Relaxed structures: Sc2ZrAs2Se2

In Sc2ZrAs2Se2, one Se atom in 8 (next to 2 Sc and 2 Zr) was replaced by P or S. All runs used one cell of 28 atoms, in which the atoms and the lattice relaxed.

P substituting for Se (next to 2 Sc and 2 Zr) in Sc2ZrAs2Se2 (Pmmm), 1 in 8, relaxed in LDA (VASP):
{"group": "Immm", "cell": {"a": 10.562, "b": 10.597, "c": 10.641}, "sites": [["As", "8m", 0.2496, 0, 0.2499], ["As", "8n", 0.2441, 0.2495, 0], ["P", "2a", 0, 0, 0], ["Sc", "4i", 0, 0, 0.2466], ["Sc", "4j", 0, 0.5, 0.2538], ["Sc", "8k", 0.25, 0.25, 0.25], ["Se", "2b", 0, 0.5, 0.5], ["Se", "2c", 0, 0, 0.5], ["Se", "2d", 0, 0.5, 0], ["Se", "8l", 0, 0.2507, 0.2564], ["Zr", "4e", 0.2414, 0, 0], ["Zr", "4f", 0.2496, 0.5, 0]]}

S substituting for Se (next to 2 Sc and 2 Zr) in Sc2ZrAs2Se2 (Pmmm), 1 in 8, relaxed in LDA (VASP):
{"group": "Immm", "cell": {"a": 10.574, "b": 10.587, "c": 10.602}, "sites": [["As", "8m", 0.2496, 0, 0.2497], ["As", "8n", 0.2494, 0.25, 0], ["S", "2a", 0, 0, 0], ["Sc", "4i", 0, 0, 0.2431], ["Sc", "4j", 0, 0.5, 0.2512], ["Sc", "8k", 0.25, 0.25, 0.25], ["Se", "2b", 0, 0.5, 0.5], ["Se", "2c", 0, 0, 0.5], ["Se", "2d", 0, 0.5, 0], ["Se", "8l", 0, 0.25, 0.2496], ["Zr", "4e", 0.2435, 0, 0], ["Zr", "4f", 0.2489, 0, 0.5]]}
